Relaxed structures from a DFT study of gaseous Zn(OiPr)2; name: diisopropoxozinc

They can include metastable forms and fragments. An ion may have rearranged or come apart. Learned potentials proposed many of the starting structures.

The neutral form of Zn(OiPr)2 (6 C, 14 H, 2 O and 1 Zn atoms, singlet), relaxed in ωB97X-D3(BJ):
23
pbc="F F F"
Zn 0.819 -0.228 0.74
C 0.884 -3.024 -0.914
C 1.4 -1.721 -1.522
C 0.331 -1.03 -2.366
O 1.898 -0.854 -0.52
H 1.665 -3.494 -0.298
H 0.007 -2.826 -0.269
H 0.571 -3.741 -1.691
H 2.259 -1.96 -2.178
H -0.558 -0.802 -1.748
H 0.719 -0.084 -2.774
H -0.001 -1.664 -3.204
C 0.06 2.759 1.776
C -0.875 1.573 1.997
C -1.939 1.481 0.904
O -0.148 0.362 2.103
H 0.826 2.794 2.566
H 0.573 2.668 0.8
H -0.487 3.716 1.776
H -1.387 1.71 2.968
H -2.587 0.608 1.073
H -2.569 2.385 0.871
H -1.461 1.372 -0.088

The cation of Zn(OiPr)2 (6 C, 14 H, 2 O and 1 Zn atoms, charge +1, doublet), relaxed in ωB97X-D3(BJ):
23
pbc="F F F"
Zn 0.406 0.124 0.148
C 0.803 -2.007 -2.562
C 1.795 -1.544 -1.505
C 2.484 -0.237 -1.876
O 1.133 -1.413 -0.237
H 0.295 -2.926 -2.237
H 0.038 -1.229 -2.742
H 1.31 -2.208 -3.518
H 2.561 -2.324 -1.353
H 1.722 0.565 -2.016
H 3.197 0.071 -1.095
H 3.03 -0.306 -2.829
C -2.747 1.66 1.292
C -1.267 1.631 1.892
C -1.014 0.444 2.799
O -0.478 1.672 0.775
H -2.879 2.531 0.639
H -2.938 0.725 0.748
H -3.403 1.734 2.172
H -1.181 2.62 2.388
H 0.019 0.463 3.18
H -1.689 0.467 3.667
H -1.197 -0.51 2.27

The anion of Zn(OiPr)2 (6 C, 14 H, 2 O and 1 Zn atoms, charge -1, doublet), relaxed in ωB97X-D3(BJ):
23
pbc="F F F"
Zn 1.576 0.15 1.267
C 0.546 -2.718 -0.805
C 1.179 -1.376 -1.203
C 0.863 -1.044 -2.668
O 0.728 -0.35 -0.383
H 0.808 -2.958 0.239
H -0.553 -2.645 -0.871
H 0.887 -3.549 -1.451
H 2.285 -1.504 -1.127
H -0.227 -0.928 -2.797
H 1.338 -0.089 -2.945
H 1.219 -1.83 -3.359
C -0.583 2.626 0.643
C -0.634 1.852 1.968
C -1.656 0.707 1.88
O 0.626 1.395 2.354
H 0.146 3.45 0.721
H -0.264 1.95 -0.168
H -1.569 3.055 0.379
H -1 2.56 2.751
H -1.689 0.162 2.838
H -2.673 1.08 1.653
H -1.353 0.005 1.085
